Relaxed surfaces of KBaHfWO6 (F-43m)

Miller indices refer to the conventional cell with roughly a = 8.1 Å. A slab's termination, or an adsorbate's site, needn't be the most stable one. Unless it was free, the lattice is the bulk crystal's, which may come from another functional.

A (100) slab (3 Ba, 3 Hf, 3 K, 18 O and 3 W atoms), relaxed in r2SCAN+rVV10 with the first 10 atoms held:
30
Lattice="5.7257 0 0 0 5.7257 0 0 0 25.9854" pbc="T T F"
O 2.863 2.863 11.949
K 2.863 0 12.012
Ba 0 2.863 12.012
O 0 0 12.076
W 0 0 14.037
O 1.386 1.386 14.037
O 4.339 1.386 14.037
Hf 2.863 2.863 14.037
O 1.386 4.339 14.037
O 4.339 4.339 14.037
O 0 0 7.946
Ba 2.863 0 8.016
K 0 2.863 7.961
O 2.863 2.863 8.088
Hf 0 0 9.921
O 1.489 1.474 9.994
O 4.237 1.474 9.994
W 2.863 2.863 9.958
O 1.489 4.252 9.994
O 4.237 4.252 9.994
O 0 0 16.066
Ba 2.863 0 16.079
K 0 2.863 16.103
O 2.863 2.863 16.128
Hf 0 0 18.033
W 2.863 2.863 17.986
O 1.495 1.476 18.126
O 4.231 1.476 18.126
O 1.495 4.25 18.126
O 4.231 4.25 18.126

A (210) slab (6 Ba, 6 Hf, 6 K, 36 O and 6 W atoms), relaxed in r2SCAN+rVV10 with the first 30 atoms held:
60
Lattice="8.0974 0 0 -4.0487 9.0532 0 0 0 27.4836" pbc="T T F"
O 4.049 6.366 11.407
Hf 0 1.811 11.464
O 2.088 1.811 11.464
W 4.049 1.811 11.464
O 6.009 1.811 11.464
O 0 6.309 11.521
O 4.049 3.564 12.341
O 0 3.678 12.398
K -2.024 8.148 12.37
Ba 2.024 8.148 12.37
O 4.049 0.934 13.218
O 0 0.877 13.332
O -1.961 5.432 13.275
W 0 5.432 13.275
O 1.961 5.432 13.275
Hf 4.049 5.432 13.275
Ba 2.024 2.716 14.18
K 6.073 2.716 14.18
O 0 7.186 14.152
O 4.049 7.299 14.209
O 0 4.555 15.029
W 0 0 15.086
O 1.961 0 15.086
Hf 4.049 0 15.086
O 6.137 0 15.086
O 4.049 4.498 15.143
O 0 1.754 15.962
O 4.049 1.868 16.019
Ba -2.024 6.337 15.991
K 2.024 6.337 15.991
O 4.068 8.296 8.055
K 6.16 0.967 8.747
Ba 1.793 1.036 8.812
O 4.096 5.553 8.853
O -1.987 7.22 9.529
W 3.969 7.21 9.492
O 0.01 2.646 9.624
O 2.011 7.227 9.586
O 4.042 2.498 9.749
Hf -0.044 7.293 9.857
Ba 5.94 4.423 10.413
K 2.102 4.458 10.443
O 4.079 8.953 10.604
O 0.008 9.052 10.58
Hf 0.006 3.721 16.805
O 2.064 3.578 16.887
O 6.054 3.605 16.908
O 4.047 8.197 16.916
W 4.02 3.56 16.964
O -0.011 8.194 17.023
O 4.032 5.397 17.653
Ba 5.955 0.927 17.829
K 2.133 0.94 17.994
O 0.01 5.428 17.981
O 4.108 2.699 18.526
Hf 4.028 7.074 18.515
O -2.05 7.199 18.699
W -0.013 7.252 18.666
O 2.044 7.308 18.759
O -0.045 8.414 19.965

A (110) slab (4 Ba, 4 Hf, 4 K, 24 O and 4 W atoms), relaxed in r2SCAN+rVV10 with the first 16 atoms held:
40
Lattice="5.7257 0 0 0 8.0974 0 0 0 27.3415" pbc="T T F"
W 2.863 0 12.239
K 0 2.024 12.239
O 2.863 1.961 12.239
Hf 2.863 4.049 12.239
Ba 0 6.073 12.239
O 2.863 6.137 12.239
O 1.476 0 13.626
O 4.249 0 13.626
O 1.386 4.049 13.716
O 4.339 4.049 13.716
Hf 0 0 15.102
Ba 2.863 2.024 15.102
O 0 2.088 15.102
W 0 4.049 15.102
O 0 6.009 15.102
K 2.863 6.073 15.102
O 4.58 4.012 8.006
O 1.663 0.086 8.183
K 2.904 6.069 9.081
Ba 2.889 2.001 9.198
O 5.712 2.06 9.416
O 0.017 6.006 9.42
Hf 0.223 8.086 9.416
W 5.593 4.06 9.455
O 1.545 4.046 10.525
O 4.135 8.088 10.747
O 4.402 4.021 10.855
O 1.369 0.002 10.971
O 1.494 4.051 16.37
O 4.186 8.07 16.487
O 4.454 4.039 16.595
O 1.318 8.094 16.817
W 2.996 0.011 17.887
O 2.846 1.957 17.921
Hf 2.64 4.037 17.926
O 2.876 6.109 17.926
Ba 5.7 6.05 18.143
K 5.685 2.02 18.261
O 1.2 4.134 19.159
O 4.008 8.061 19.336

A (211) slab (7 Ba, 7 Hf, 7 K, 42 O and 7 W atoms), relaxed in r2SCAN+rVV10 with the first 26 atoms held:
70
Lattice="5.7257 0 0 0 14.0251 0 0 0 27.4221" pbc="T T F"
O 2.863 5.881 12.006
W 0 2.338 12.058
Ba 0 5.844 12.058
Hf 0 9.35 12.058
O 2.863 12.82 12.11
K 0 12.856 12.058
O 1.386 3.469 12.859
O 4.339 3.469 12.859
O 1.476 10.556 12.911
O 4.249 10.556 12.911
O 0 1.206 13.659
Ba 2.863 1.169 13.711
Hf 2.863 4.675 13.711
K 2.863 8.181 13.711
W 2.863 11.688 13.711
O 0 8.145 13.763
O 1.476 12.82 14.511
O 4.249 12.82 14.511
O 1.386 5.881 14.564
O 4.339 5.881 14.564
O 2.863 10.556 15.312
Hf 0 0 15.364
K 0 3.506 15.364
O 2.863 3.469 15.416
W 0 7.013 15.364
Ba 0 10.519 15.364
O 5.686 3.796 7.396
Ba 0.177 1.417 8.072
O 4.502 10.806 8.073
K 5.57 8.417 8.461
O 2.565 1.501 8.837
Hf 5.706 4.807 8.956
O 2.761 8.234 8.955
O 4.416 13.45 8.958
W 5.437 11.925 9.06
O 4.217 5.956 9.542
O 1.494 5.905 9.573
O 1.379 12.84 9.594
Hf 2.831 0.194 10.186
W 2.838 7.111 10.336
O 0.174 10.497 10.31
O 5.719 3.466 10.395
K 2.859 3.553 10.42
Ba 2.814 10.53 10.385
O 4.248 8.155 11.21
O 1.375 1.24 11.328
O 4.328 1.255 11.274
O 1.455 8.104 11.278
O 1.356 8.126 16.081
O 1.441 1.249 16.164
O 4.247 1.18 16.236
O 4.325 8.112 16.17
Ba 2.849 5.848 17.01
O 5.711 5.877 16.975
K 2.812 12.826 17.049
W 2.826 2.233 17.077
O 0.181 12.893 17.122
Hf 2.839 9.201 17.309
O 1.331 10.551 17.818
O 1.508 3.436 17.895
O 4.211 3.362 17.929
W 5.451 11.431 18.414
O 2.755 1.123 18.499
Hf 5.702 4.556 18.453
O 2.542 7.798 18.513
O 4.37 9.964 18.569
Ba 5.586 0.925 18.794
O 4.67 12.674 19.429
K 0.153 7.952 19.737
O 5.674 5.396 20.07
